Relaxed point defects in Hf2SeS3 (P-3m1)

Each is one defect in a periodic cell, named by the atoms that it adds and removes. Nearby atoms may have rearranged, and its site needn't be the most stable one. Unless it was free, the lattice is the bulk crystal's, which may come from another functional.

One S vacancy (Hf16S23Se8, charge +2), relaxed in r2SCAN+rVV10:
47
Lattice="-3.658 6.3358 -5.9918 3.658 -6.3358 -5.9918 -10.974 -6.3358 0" pbc="T T T"
Hf -0.086 -0.004 -11.943
S -9.102 -5.321 -10.615
Se -3.754 -2.157 -10.411
Se -7.303 -4.212 -7.597
Se 0.004 -4.224 -7.582
Se -3.66 2.095 -7.568
S -1.823 -7.249 -7.499
S -5.354 -1.124 -7.492
S -7.332 -10.566 -7.389
S -9.14 -7.395 -7.408
S -5.48 -7.381 -7.407
S -10.984 -4.215 -7.384
S -3.637 -4.216 -7.395
S -1.818 -1.061 -7.384
S -9.147 -0.971 -7.343
S -7.38 2.071 -7.347
Hf -11.229 -0.141 -6.202
Hf -7.071 -0.145 -6.196
Hf -9.133 -9.478 -5.973
Hf -5.488 -9.512 -6.013
Hf -10.938 -6.332 -5.976
Hf -7.323 -6.342 -6.005
Hf -3.698 -6.285 -5.953
Hf -9.154 -3.154 -5.995
Hf -5.453 -3.233 -5.954
Hf -1.8 -3.161 -5.952
Hf -5.51 3.148 -5.969
Hf 0.024 -6.262 -5.932
Hf -3.574 -0.019 -5.936
Hf -1.866 3.1 -5.937
S -3.605 -8.472 -4.628
S -9.122 -5.252 -4.568
S -7.291 -2.066 -4.616
S -5.534 0.992 -4.601
S -3.695 4.2 -4.552
S -5.501 -5.288 -4.535
S -1.835 -5.273 -4.538
S 1.824 -5.269 -4.515
S 0.019 -2.101 -4.547
S -1.813 1.05 -4.515
Se -7.289 -8.451 -4.378
Se -10.988 -2.027 -4.413
Se -3.645 -2.129 -4.35
Se -7.273 -4.256 -1.585
S -9.277 -7.469 -1.501
S -1.858 -1.063 -1.384
Hf -5.498 -2.893 -0.222

One Se vacancy (Hf16S24Se7, charge +2), loosely relaxed in r2SCAN+rVV10:
47
Lattice="-3.658 6.3358 -5.9918 3.658 -6.3358 -5.9918 -10.974 -6.3358 0" pbc="T T T"
Hf -5.422 -3.188 -11.928
S -9.135 -5.204 -10.613
Se -3.657 -2.119 -10.313
Se -0.104 -4.291 -7.668
Se -7.314 -4.105 -7.69
Se -3.665 2.117 -7.601
S -7.323 -10.494 -7.37
S -9.092 -7.432 -7.369
S -5.535 -7.42 -7.39
S -1.818 -7.406 -7.371
S -10.957 -4.217 -7.407
S -3.664 -4.212 -7.366
S -12.786 -1.059 -7.4
S -9.146 -1.059 -7.397
S -5.475 -1.067 -7.373
S -1.831 -1.073 -7.381
S -7.317 2.115 -7.384
Hf -5.283 -9.624 -6.215
Hf -7.318 -6.099 -6.216
Hf 1.612 -3.294 -6.187
Hf -3.673 -6.349 -5.978
Hf -9.177 -3.132 -5.954
Hf -10.955 -0.047 -5.953
Hf -7.301 0.006 -5.958
Hf -3.634 0.029 -5.975
Hf -0.001 -0.005 -5.995
Hf -5.464 3.172 -5.974
Hf -1.83 3.154 -6.006
Hf -0.032 -6.392 -5.93
Hf -1.888 -3.173 -5.933
Hf -5.48 -3.117 -5.931
S -3.739 -8.507 -4.616
S -9.073 -5.311 -4.62
S -5.576 -5.332 -4.61
S 1.822 -5.205 -4.604
S 0.065 -2.156 -4.603
S -5.469 1.065 -4.556
S -1.802 1.055 -4.557
S -3.642 4.235 -4.57
S -1.866 -5.305 -4.54
S -7.328 -2.105 -4.54
S -9.141 1.043 -4.542
Se -10.983 -2.118 -4.352
Se -3.664 -2.107 -4.335
Se -7.207 -4.28 -1.691
S -1.844 -1.054 -1.393
Hf -0.005 0.001 -0.006

One Hf vacancy (Hf15S24Se8, charge -4), loosely relaxed in r2SCAN+rVV10:
47
Lattice="-3.658 6.3358 -5.9918 3.658 -6.3358 -5.9918 -10.974 -6.3358 0" pbc="T T T"
S -9.273 -5.241 -10.511
Se -3.662 -2.105 -10.4
Se -7.305 -4.24 -7.592
Se 0.006 -4.205 -7.589
Se -3.652 2.101 -7.59
S -12.933 -1.093 -7.458
S -9.015 -1.101 -7.47
S -7.336 -10.548 -7.41
S -9.146 -7.393 -7.405
S -5.5 -7.412 -7.387
S -1.83 -7.4 -7.388
S -10.979 -4.22 -7.419
S -3.64 -4.228 -7.411
S -5.444 -1.069 -7.399
S -1.806 -1.058 -7.403
S -7.303 2.12 -7.421
Hf -5.42 -9.652 -5.978
Hf -9.116 -9.505 -5.962
Hf -3.675 -6.382 -6.021
Hf 0.005 -6.367 -5.998
Hf -10.956 -6.293 -5.969
Hf -7.317 -6.341 -5.996
Hf -5.506 -3.164 -6.027
Hf -1.833 -3.168 -5.995
Hf -12.733 -3.011 -5.998
Hf -9.213 -3.024 -6.01
Hf -14.509 0.002 -5.984
Hf -7.436 -0.009 -6.006
Hf -3.656 0.031 -5.994
Hf -9.223 3.008 -5.993
Hf -5.482 3.166 -5.994
S -3.657 -8.453 -4.568
S -9.131 -5.266 -4.603
S -5.49 -5.281 -4.591
S -1.848 -5.282 -4.589
S 1.793 -5.267 -4.592
S -7.292 -2.132 -4.581
S -0.017 -2.116 -4.583
S -5.45 1.058 -4.591
S -1.823 1.063 -4.6
S -3.668 4.214 -4.56
S -9.01 1.09 -4.534
Se -7.32 -8.433 -4.39
Se -10.973 -2.104 -4.413
Se -3.663 -2.124 -4.393
Se -7.325 -4.234 -1.592
S -1.862 -1.064 -1.407

One Hf vacancy (Hf15S24Se8, charge -3, atomic moments summing to 0.7 μB), relaxed in r2SCAN+rVV10:
47
Lattice="-3.658 6.3358 -5.9918 3.658 -6.3358 -5.9918 -10.974 -6.3358 0" pbc="T T T"
S -9.241 -5.242 -10.559
Se -3.65 -2.101 -10.388
Se -7.299 -4.244 -7.608
Se 0.006 -4.218 -7.602
Se -3.661 2.101 -7.605
S -7.334 -10.537 -7.422
S -9.141 -7.397 -7.399
S -5.495 -7.398 -7.397
S -1.831 -7.397 -7.396
S -10.968 -4.221 -7.421
S -3.648 -4.224 -7.404
S -12.891 -1.089 -7.423
S -9.046 -1.097 -7.423
S -5.455 -1.065 -7.394
S -1.818 -1.059 -7.397
S -7.304 2.114 -7.419
Hf -5.445 -9.612 -5.977
Hf -9.133 -9.518 -5.972
Hf -3.664 -6.374 -6.013
Hf 0.003 -6.365 -5.998
Hf -10.967 -6.301 -5.975
Hf -7.313 -6.334 -5.995
Hf -5.507 -3.161 -6.019
Hf -1.821 -3.174 -5.995
Hf -9.183 -3.063 -6.014
Hf -12.754 -3.048 -6.007
Hf -14.529 0.001 -5.998
Hf -7.418 -0.004 -5.991
Hf -3.662 0.038 -5.992
Hf -9.193 3.044 -5.984
Hf -5.483 3.162 -5.995
S -3.661 -8.454 -4.568
S -9.135 -5.276 -4.593
S -5.487 -5.279 -4.586
S -1.843 -5.283 -4.584
S 1.8 -5.276 -4.591
S -7.299 -2.135 -4.564
S -0.007 -2.111 -4.58
S -9.058 1.086 -4.567
S -5.458 1.061 -4.58
S -1.824 1.059 -4.591
S -3.668 4.218 -4.571
Se -7.335 -8.432 -4.391
Se -10.965 -2.112 -4.437
Se -3.659 -2.123 -4.405
Se -7.321 -4.229 -1.564
S -1.86 -1.067 -1.411

One interstitial S atom (Hf16S25Se8, charge -2), relaxed in r2SCAN+rVV10:
49
Lattice="-3.658 6.3358 -5.9918 3.658 -6.3358 -5.9918 -10.974 -6.3358 0" pbc="T T T"
Hf -5.609 -3.24 -11.697
S -9.598 -5.542 -10.54
Se -3.604 -2.081 -10.435
S -7.326 -4.231 -10.205
Se 0.03 -4.197 -7.712
Se -3.612 2.12 -7.705
S -3.662 -4.09 -7.529
S -5.378 -1.129 -7.526
S -1.74 -1.004 -7.489
S -7.247 -10.483 -7.408
S -5.58 -7.478 -7.352
S -9.102 -7.359 -7.363
S -10.92 -4.206 -7.363
Se -7.347 -4.244 -7.382
S -12.701 -1.037 -7.406
S -9.263 -1.096 -7.345
Hf -3.666 -6.29 -6.305
Hf -7.278 -0.032 -6.295
Hf -0.05 -6.356 -6.135
Hf -1.809 -3.148 -6.11
Hf -3.631 0.001 -6.106
Hf -5.524 3.131 -6.129
Hf -9.125 -9.528 -6.035
Hf -10.949 -6.324 -5.972
Hf -12.806 -3.139 -6.032
Hf -7.288 -6.359 -5.858
Hf -5.468 -3.159 -5.944
Hf -9.151 -3.137 -5.852
Hf -5.387 -9.573 -5.689
Hf -10.983 0.116 -5.683
S -1.824 -5.23 -4.751
S 1.753 -5.322 -4.732
S -5.439 1.032 -4.744
S -3.728 4.179 -4.73
S -3.633 -7.958 -4.585
S -5.416 -5.25 -4.61
S -7.252 -2.075 -4.604
S -0.005 -2.138 -4.626
S -8.707 0.83 -4.577
S -1.854 1.06 -4.627
S -9.172 -5.299 -4.487
Se -3.595 -2.083 -4.45
Se -7.37 -8.493 -4.299
Se -11.037 -2.14 -4.292
S -1.935 -1.122 -1.583
Se -7.33 -4.24 -1.528
S -3.76 -4.199 -1.48
S -5.514 -1.16 -1.488
Hf -0.045 -0.026 -0.29

One interstitial Se atom (Hf16S24Se9, charge -2), loosely relaxed in r2SCAN+rVV10:
49
Lattice="-3.658 6.3358 -5.9918 3.658 -6.3358 -5.9918 -10.974 -6.3358 0" pbc="T T T"
Hf -5.592 -3.231 -11.73
S -9.616 -5.552 -10.591
Se -3.601 -2.08 -10.456
Se -7.328 -4.23 -10.052
Se 0.025 -4.185 -7.722
Se -3.613 2.108 -7.728
S -3.684 -4.069 -7.522
S -5.365 -1.153 -7.515
S -1.726 -0.998 -7.484
S -7.257 -10.469 -7.438
S -5.612 -7.462 -7.354
S -12.692 -1.057 -7.433
S -9.093 -7.341 -7.341
S -10.901 -4.202 -7.333
Se -7.349 -4.248 -7.268
S -9.263 -1.131 -7.344
Hf -3.668 -6.288 -6.346
Hf -7.277 -0.034 -6.332
Hf -0.045 -6.357 -6.159
Hf -5.519 3.135 -6.152
Hf -1.816 -3.148 -6.115
Hf -3.628 0.004 -6.112
Hf -9.131 -9.525 -6.046
Hf -10.947 -6.324 -5.95
Hf -1.846 3.184 -6.043
Hf -5.465 -3.156 -5.881
Hf -7.29 -6.367 -5.794
Hf -9.151 -3.135 -5.788
Hf -5.401 -9.564 -5.722
Hf -10.982 0.101 -5.716
S 1.76 -5.329 -4.762
S -1.822 -5.239 -4.775
S -5.441 1.039 -4.766
S -3.736 4.189 -4.753
S -3.623 -7.948 -4.631
S -5.388 -5.266 -4.582
S -0.008 -2.15 -4.626
S -7.249 -2.042 -4.572
S -8.692 0.835 -4.618
S -1.859 1.063 -4.619
S -9.187 -5.308 -4.438
Se -3.58 -2.068 -4.436
Se -7.369 -8.523 -4.287
Se -11.066 -2.129 -4.289
S -1.94 -1.127 -1.615
Se -7.328 -4.237 -1.534
S -3.75 -4.2 -1.514
S -5.51 -1.15 -1.524
Hf -0.043 -0.027 -0.348

One interstitial Se atom (Hf16S24Se9, charge -1, atomic moments summing to 0.7 μB), loosely relaxed in r2SCAN+rVV10:
49
Lattice="-3.658 6.3358 -5.9918 3.658 -6.3358 -5.9918 -10.974 -6.3358 0" pbc="T T T"
Hf -5.579 -3.222 -11.826
S -9.626 -5.573 -10.58
Se -3.617 -2.091 -10.468
Se -7.605 -4.361 -10.082
Se 0.017 -4.184 -7.711
Se -3.613 2.1 -7.716
S -7.271 -10.478 -7.48
S -3.682 -4.095 -7.481
S -12.705 -1.062 -7.473
S -5.384 -1.143 -7.474
S -1.728 -0.999 -7.479
S -5.577 -7.428 -7.352
S -9.076 -7.329 -7.345
S -10.883 -4.197 -7.343
Se -7.302 -4.223 -7.265
S -9.222 -1.118 -7.343
Hf -3.651 -6.286 -6.242
Hf -7.269 -0.023 -6.234
Hf -9.132 -9.517 -6.058
Hf -0.041 -6.358 -6.149
Hf -12.808 -3.156 -6.056
Hf -1.808 -3.138 -6.097
Hf -3.616 0.002 -6.094
Hf -5.518 3.136 -6.146
Hf -10.941 -6.32 -5.957
Hf -5.457 -9.556 -5.846
Hf -7.283 -6.355 -5.792
Hf -9.141 -3.133 -5.792
Hf -5.436 -3.141 -5.846
Hf -11.004 0.061 -5.827
S 1.785 -5.337 -4.774
S -3.728 4.211 -4.769
S -1.789 -5.234 -4.742
S -5.426 1.061 -4.737
S -3.566 -8.053 -4.591
S 0.013 -2.145 -4.624
S -8.766 0.933 -4.589
S -1.846 1.078 -4.619
S -5.374 -5.28 -4.545
S -7.255 -2.025 -4.542
S -9.171 -5.299 -4.443
Se -3.563 -2.06 -4.403
Se -7.339 -8.533 -4.31
Se -11.058 -2.099 -4.311
Se -7.334 -4.24 -1.584
S -1.931 -1.121 -1.634
S -3.741 -4.212 -1.504
S -5.516 -1.139 -1.511
Hf -0.076 -0.047 -0.37

One interstitial Hf atom (Hf17S24Se8, charge +4), relaxed in r2SCAN+rVV10:
49
Lattice="-3.658 6.3358 -5.9918 3.658 -6.3358 -5.9918 -10.974 -6.3358 0" pbc="T T T"
Hf -5.537 -3.195 -11.948
S -9.248 -5.34 -10.579
Se -3.664 -2.119 -10.374
Hf 0.001 -0.005 -8.99
Se -7.31 -4.224 -7.608
Se 0.033 -4.243 -7.581
Se -3.654 2.147 -7.582
S -7.328 -10.484 -7.473
S -12.743 -1.107 -7.475
S -5.514 -7.368 -7.415
S -1.86 -7.43 -7.435
S -9.223 -7.323 -7.393
S -10.951 -4.328 -7.395
S -3.624 -4.22 -7.43
S -9.137 -1.094 -7.418
S -5.467 -1.032 -7.43
S -1.726 -1 -7.406
S -7.365 2.102 -7.433
Hf -0.087 -6.425 -6.058
Hf -5.606 3.133 -6.06
Hf -5.486 -9.424 -6.019
Hf -3.658 -6.339 -5.996
Hf -1.831 -3.253 -5.972
Hf 1.827 -3.171 -5.994
Hf -5.44 -3.143 -6.035
Hf -10.903 -0.047 -6.017
Hf -7.317 -0.002 -5.997
Hf -3.733 0.037 -5.974
Hf -1.829 3.168 -5.996
Hf -7.229 -6.251 -5.932
Hf -9.028 -3.137 -5.934
Hf -10.969 -6.334 -5.626
S -3.693 -8.455 -4.559
S 1.907 -5.354 -4.598
S -1.803 -5.308 -4.576
S -5.456 -5.245 -4.558
S -7.268 -2.105 -4.559
S -9.167 1.028 -4.564
S -5.495 1.09 -4.575
S -3.682 4.324 -4.596
S -9.088 -5.247 -4.49
S 0.012 -2.191 -4.517
S -1.891 1.105 -4.52
Se -7.35 -8.433 -4.41
Se -10.977 -2.153 -4.406
Se -3.623 -2.093 -4.419
Se -7.352 -4.251 -1.577
S -1.886 -1.092 -1.51
Hf -0.006 -0.004 -0.372

One interstitial Hf atom (Hf17S24Se8, charge +3, atomic moments summing to 0.7 μB), loosely relaxed in r2SCAN+rVV10:
49
Lattice="-3.658 6.3358 -5.9918 3.658 -6.3358 -5.9918 -10.974 -6.3358 0" pbc="T T T"
Hf -5.539 -3.191 -11.948
S -9.198 -5.316 -10.548
Se -3.667 -2.122 -10.369
Hf 0 -0.002 -8.99
Se -7.309 -4.219 -7.626
Se 0.027 -4.246 -7.583
Se -3.658 2.146 -7.587
S -12.767 -1.088 -7.454
S -7.321 -10.516 -7.45
S -9.179 -7.355 -7.427
S -5.509 -7.374 -7.413
S -1.848 -7.422 -7.425
S -10.96 -4.275 -7.43
S -3.627 -4.225 -7.427
S -9.143 -1.091 -7.411
S -5.471 -1.039 -7.423
S -1.777 -1.025 -7.433
S -7.356 2.11 -7.421
Hf -5.488 -9.439 -6.022
Hf -0.064 -6.415 -6.041
Hf -7.252 -6.253 -5.952
Hf -3.658 -6.338 -5.995
Hf -5.445 -3.152 -6.036
Hf -1.822 -3.24 -5.97
Hf 1.826 -3.172 -5.996
Hf -10.921 -0.042 -6.015
Hf -7.316 -0.003 -5.995
Hf -3.713 0.041 -5.978
Hf -5.585 3.147 -6.047
Hf -1.831 3.166 -5.996
Hf -9.04 -3.156 -5.946
Hf -0.003 -0.002 -5.768
S -3.69 -8.449 -4.559
S -5.468 -5.255 -4.563
S -1.809 -5.303 -4.575
S 1.863 -5.322 -4.561
S -7.278 -2.113 -4.566
S -9.16 1.033 -4.566
S -5.49 1.085 -4.577
S -3.672 4.271 -4.558
S -9.115 -5.263 -4.519
S 0.005 -2.158 -4.538
S -1.866 1.085 -4.536
Se -7.344 -8.428 -4.417
Se -10.971 -2.151 -4.411
Se -3.635 -2.096 -4.423
Se -7.34 -4.246 -1.585
S -1.861 -1.078 -1.477
Hf 0.002 -0.002 -0.229

S in place of one Hf atom (Hf15S25Se8, charge -2), loosely relaxed in r2SCAN+rVV10:
48
Lattice="-3.658 6.3358 -5.9918 3.658 -6.3358 -5.9918 -10.974 -6.3358 0" pbc="T T T"
Hf -0.077 0.056 -11.688
Se -3.647 -2.11 -10.391
S -9.619 -5.175 -10.138
Se -7.279 -4.29 -7.609
Se 0.011 -4.22 -7.608
Se -3.561 2.193 -7.557
S -8.929 -1.163 -7.526
S -1.832 -7.467 -7.436
S -9.144 -7.415 -7.397
S -3.633 -4.278 -7.439
S -5.388 -1.076 -7.447
S -1.783 -1.053 -7.413
S -7.249 2.134 -7.446
S -7.333 -10.627 -7.321
S -5.497 -7.539 -7.341
S -10.998 -4.181 -7.345
S -11.437 0.509 -6.512
Hf -0.026 -6.365 -6.055
Hf -5.472 -3.197 -6.064
Hf -7.361 -0.024 -6.086
Hf -7.291 -6.381 -6.001
Hf -3.678 -6.444 -6.041
Hf -10.942 -6.301 -5.959
Hf -1.832 -3.186 -6.018
Hf -9.137 -3.058 -6.022
Hf -3.635 0.008 -6.02
Hf -5.426 3.157 -5.99
Hf -5.402 -9.838 -5.902
Hf -9.135 -9.482 -5.949
Hf -9.058 3.063 -5.938
Hf -12.674 -3.085 -5.814
S -9.063 1.048 -4.655
S -3.627 -8.563 -4.599
S -9.107 -5.279 -4.6
S -5.452 -5.308 -4.619
S -1.86 -5.313 -4.623
S -7.248 -2.126 -4.603
S -0.028 -2.114 -4.574
S -5.438 1.033 -4.619
S -1.806 1.052 -4.551
S 1.628 -5.237 -4.522
S -3.673 4.181 -4.483
Se -7.308 -8.47 -4.389
Se -10.907 -2.061 -4.389
Se -3.647 -2.128 -4.418
Se -7.271 -4.118 -1.873
S -1.799 -1.044 -1.363
S -9.217 -7.199 -1.343

S in place of one Hf atom (Hf15S25Se8, charge -1, atomic moments summing to 0.7 μB), loosely relaxed in r2SCAN+rVV10:
48
Lattice="-3.658 6.3358 -5.9918 3.658 -6.3358 -5.9918 -10.974 -6.3358 0" pbc="T T T"
Hf -11.019 -6.25 -11.783
S -9.321 -5.208 -10.39
Se -3.642 -2.109 -10.38
Se -7.279 -4.251 -7.621
Se 0.004 -4.23 -7.616
Se -3.592 2.173 -7.589
S -8.935 -1.153 -7.53
S -5.49 -7.48 -7.356
S -1.844 -7.473 -7.401
S -9.136 -7.402 -7.419
S -3.647 -4.257 -7.423
S -10.981 -4.194 -7.398
S -5.426 -1.068 -7.427
S -1.805 -1.055 -7.433
S -12.791 -0.95 -7.396
S -7.288 2.137 -7.408
S -7.32 -10.556 -7.329
S -11.173 0.035 -6.497
Hf -3.664 -6.393 -5.999
Hf -0.029 -6.377 -6.04
Hf -10.959 -6.316 -6.009
Hf -7.314 -6.315 -6.014
Hf -5.478 -3.176 -6.022
Hf -1.844 -3.176 -6.023
Hf 1.793 -3.151 -5.988
Hf -9.135 -3.103 -6.006
Hf -7.346 -0.006 -6.015
Hf -3.649 0.015 -6.031
Hf -5.441 3.172 -5.996
Hf -12.714 -3.147 -5.872
Hf -9.114 3.052 -5.902
Hf -5.557 -9.55 -5.792
S -9.132 -5.276 -4.607
S -5.477 -5.287 -4.592
S -1.83 -5.289 -4.606
S -7.275 -2.13 -4.575
S -0.028 -2.104 -4.589
S -9.106 1.012 -4.632
S -1.804 1.041 -4.57
S -5.436 1.055 -4.603
S -3.637 -8.476 -4.544
S 1.715 -5.246 -4.54
S -3.652 4.22 -4.533
Se -10.934 -2.073 -4.434
Se -3.648 -2.112 -4.411
Se -7.391 -8.391 -4.344
Se -7.393 -4.299 -1.616
S -1.781 -1.023 -1.383

Hf in place of one S atom (Hf17S23Se8, charge +2, atomic moments summing to 1.2 μB), loosely relaxed in r2SCAN+rVV10:
48
Lattice="-3.658 6.3358 -5.9918 3.658 -6.3358 -5.9918 -10.974 -6.3358 0" pbc="T T T"
Hf -0.045 -0.009 -11.924
S -9.092 -5.229 -10.648
S -0.02 -2.117 -10.476
Se -3.815 -2.277 -10.236
Hf -4.712 -5.236 -9.254
Se -7.12 -4.218 -7.854
S -5.37 -7.262 -7.67
S -9.187 -7.414 -7.481
Se -0.053 -4.278 -7.503
S -9.184 -1.027 -7.525
Se -3.742 2.068 -7.46
S -7.362 -10.614 -7.45
S -1.789 -7.382 -7.354
S -11.06 -4.225 -7.444
S -12.876 -1.089 -7.413
S -5.403 -1.037 -7.373
S -7.315 2.15 -7.392
S -3.545 -4.154 -7.336
S -1.91 -1.07 -7.27
Hf -7.334 -6.328 -6.163
Hf -9.193 -3.157 -6.16
Hf -7.332 -0.033 -6.18
Hf -5.496 -9.534 -6.135
Hf -11.07 -0.038 -6.139
Hf 1.834 -3.176 -6.025
Hf -0.012 0.005 -6.014
Hf -3.625 -6.346 -5.928
Hf -5.503 -3.145 -5.947
Hf -1.892 3.141 -5.922
Hf -0.026 -6.336 -5.835
Hf -1.763 -3.148 -5.804
Hf -3.689 -0.017 -5.82
Hf -5.536 3.143 -5.848
S -5.542 -5.308 -4.665
S -9.06 -5.232 -4.735
S -7.406 -2.128 -4.686
S -3.732 -8.491 -4.642
Se -7.256 -8.387 -4.531
S 1.833 -5.251 -4.506
Se -10.894 -2.073 -4.47
S 0.074 -2.076 -4.516
S -1.801 1.066 -4.502
S -1.86 -5.306 -4.445
S -5.794 0.995 -4.382
Se -3.708 -2.145 -4.277
Se -7.301 -4.235 -1.707
S -1.911 -1.107 -1.267
Hf -5.54 -3.171 -0.072

Hf in place of one S atom (Hf17S23Se8, charge +4), loosely relaxed in r2SCAN+rVV10:
48
Lattice="-3.658 6.3358 -5.9918 3.658 -6.3358 -5.9918 -10.974 -6.3358 0" pbc="T T T"
S -9.093 -5.307 -10.615
Se -3.752 -2.209 -10.335
Hf -5.241 -5.324 -8.906
Se -7.24 -4.231 -7.751
Se -0.034 -4.243 -7.577
Se -3.69 2.082 -7.575
S -7.32 -10.59 -7.457
S -5.421 -7.322 -7.534
S -12.858 -1.094 -7.467
S -9.152 -1.04 -7.466
S -9.122 -7.383 -7.44
S -1.837 -7.348 -7.383
S -3.65 -4.259 -7.435
S -10.998 -4.19 -7.437
S -5.438 -1.097 -7.4
S -1.864 -1.069 -7.377
S -7.327 2.12 -7.422
Hf -11.076 -0.056 -6.184
Hf -10.98 -6.307 -6.051
Hf -7.261 -0.019 -6.148
Hf -5.504 -9.64 -6.031
Hf -9.118 -9.519 -6.049
Hf -7.377 -6.363 -5.958
Hf -9.26 -3.104 -6.012
Hf -1.903 3.143 -5.98
Hf -3.72 6.293 -5.991
Hf 0.021 -6.326 -5.924
Hf -5.482 -3.111 -5.858
Hf -1.692 -3.086 -5.899
Hf -3.653 0.02 -5.921
Hf -5.501 3.146 -5.936
Hf -3.594 -6.356 -5.792
S -3.69 -8.522 -4.621
S -5.516 -5.286 -4.581
S 1.839 -5.263 -4.557
S -9.115 -5.228 -4.637
S -7.373 -2.092 -4.628
S 0.063 -2.078 -4.562
S -1.807 1.065 -4.557
S -1.832 -5.24 -4.514
S -5.608 1.015 -4.528
S -3.672 4.219 -4.54
Se -7.269 -8.451 -4.441
Se -10.958 -2.028 -4.409
Se -3.649 -2.142 -4.343
Se -7.304 -4.23 -1.667
S -1.883 -1.084 -1.378
Hf -5.488 -3.103 -0.126

Hf in place of one S atom (Hf17S23Se8, charge +6), loosely relaxed in r2SCAN+rVV10:
48
Lattice="-3.658 6.3358 -5.9918 3.658 -6.3358 -5.9918 -10.974 -6.3358 0" pbc="T T T"
Hf -0.123 -0.072 -11.921
S -9.05 -5.36 -10.711
S -1.788 1.097 -10.472
Se -3.97 -2.208 -10.336
Hf -4.8 -5.183 -8.806
Se -7.049 -4.205 -7.834
S -5.289 -7.221 -7.583
S -9.2 -1.023 -7.581
S -9.091 -7.398 -7.489
S -11.059 -4.228 -7.467
Se -0.066 -4.222 -7.468
S -1.833 -7.143 -7.419
S -1.757 -1.165 -7.356
S -5.31 -1.12 -7.404
Se -3.823 2.03 -7.418
S -7.362 2.116 -7.431
S -3.504 -4.142 -7.181
Hf -11.285 -0.182 -6.425
Hf -7.226 -0.146 -6.388
Hf -9.261 -3.122 -6.16
Hf -5.491 -9.68 -6.111
Hf -7.309 -6.34 -6.09
Hf -9.057 -9.497 -6.043
Hf -10.861 -6.295 -6.044
Hf -3.416 -0.13 -6.001
Hf -1.953 3.07 -5.914
Hf 0.033 -6.268 -5.798
Hf -5.471 -3.121 -5.773
Hf -5.623 3.151 -5.817
Hf -3.598 -6.311 -5.675
Hf -1.588 -3.096 -5.655
S -3.671 -8.559 -4.705
S -9.036 -5.19 -4.722
S -7.425 -2.091 -4.733
Se -7.184 -8.426 -4.522
S -5.548 -5.288 -4.538
Se -10.946 -1.979 -4.544
S 0.204 -2.025 -4.477
S -1.769 1.016 -4.529
S -3.734 4.159 -4.479
S -1.823 -5.237 -4.351
Se -3.656 -2.057 -4.256
S -6.407 1.028 -4.349
Se -7.301 -4.255 -1.752
S -9.405 -7.561 -1.559
S -11.004 -4.316 -1.475
S -1.967 -1.134 -1.268
Hf -5.545 -2.906 -0.369

Hf in place of one S atom (Hf17S23Se8, charge -2), loosely relaxed in r2SCAN+rVV10:
48
Lattice="-3.658 6.3358 -5.9918 3.658 -6.3358 -5.9918 -10.974 -6.3358 0" pbc="T T T"
S -9.146 -5.245 -10.6
Se -3.732 -2.154 -10.381
Hf -5.335 -5.36 -8.795
Se -7.384 -4.166 -7.854
S -5.45 -7.473 -7.63
Se -0.002 -4.257 -7.622
S -3.571 -4.21 -7.606
Se -3.66 2.12 -7.564
S -9.165 -7.407 -7.493
S -5.472 -1.041 -7.484
S -7.334 -10.572 -7.428
S -10.991 -4.213 -7.424
S -12.783 -1.041 -7.389
S -9.173 -1.034 -7.394
S -1.85 -1.05 -7.431
S -7.355 2.108 -7.369
Hf -7.219 -6.29 -6.177
Hf -5.482 -3.28 -6.162
Hf -5.506 -9.351 -6.051
Hf -1.889 -9.415 -6.057
Hf -3.734 -6.297 -6.115
Hf -9.006 -3.258 -6.053
Hf -7.272 -0.082 -6.106
Hf -7.324 -12.632 -5.985
Hf -9.163 -9.47 -6.029
Hf -10.949 -6.357 -6.037
Hf -0.031 -6.301 -5.985
Hf -12.752 -3.171 -5.961
Hf -1.957 -3.241 -6.041
Hf -3.644 -0.051 -5.989
Hf -11.014 0.026 -6.008
Hf -5.487 3.164 -5.989
S -3.665 -8.441 -4.605
S -9.117 -5.31 -4.641
S -5.517 -5.292 -4.647
S -1.853 -5.294 -4.595
S 1.809 -5.261 -4.583
S -7.297 -2.106 -4.621
S -0.028 -2.128 -4.641
S -5.535 1.021 -4.591
S -1.815 1.045 -4.591
S -3.668 4.209 -4.582
Se -7.342 -8.4 -4.447
Se -10.896 -2.089 -4.416
Se -3.706 -2.145 -4.42
Se -7.296 -4.251 -1.619
S -5.456 -1.082 -1.472
S -1.847 -1.068 -1.393

Hf in place of one S atom (Hf17S23Se8, charge +3, atomic moments summing to 0.7 μB), loosely relaxed in r2SCAN+rVV10:
48
Lattice="-3.658 6.3358 -5.9918 3.658 -6.3358 -5.9918 -10.974 -6.3358 0" pbc="T T T"
Hf -0.077 -0.033 -11.933
S -9.094 -5.262 -10.658
S -0.016 -2.117 -10.482
Se -3.841 -2.279 -10.231
Hf -4.719 -5.219 -9.204
Se -7.088 -4.218 -7.864
S -5.336 -7.234 -7.658
S -7.363 -10.613 -7.46
S -9.18 -7.409 -7.479
Se -0.063 -4.266 -7.504
S -11.058 -4.226 -7.454
S -9.19 -1.029 -7.535
Se -3.757 2.06 -7.453
S -12.912 -1.122 -7.444
S -5.394 -1.049 -7.364
S -7.322 2.148 -7.387
S -1.793 -7.346 -7.343
S -3.539 -4.166 -7.315
S -1.905 -1.068 -7.279
Hf -7.32 -6.321 -6.17
Hf -9.21 -3.151 -6.152
Hf -11.115 -0.071 -6.201
Hf -7.33 -0.047 -6.195
Hf -5.509 -9.596 -6.121
Hf -9.132 -9.508 -6.034
Hf -10.97 -6.31 -6.022
Hf -3.606 -6.346 -5.852
Hf -5.496 -3.133 -5.922
Hf -1.903 3.121 -5.925
Hf -0.006 -6.33 -5.839
Hf -1.72 -3.103 -5.787
Hf -3.669 -0.026 -5.818
Hf -5.549 3.142 -5.835
S -3.752 -8.501 -4.656
S -9.057 -5.229 -4.736
S -7.408 -2.135 -4.69
S -5.544 -5.305 -4.643
Se -7.244 -8.393 -4.543
S 1.844 -5.245 -4.508
Se -10.903 -2.052 -4.481
S 0.099 -2.053 -4.516
S -1.793 1.06 -4.499
S -1.857 -5.269 -4.44
S -5.831 0.999 -4.382
Se -3.701 -2.158 -4.262
Se -7.294 -4.245 -1.712
S -1.917 -1.113 -1.285
Hf -5.544 -3.142 -0.107
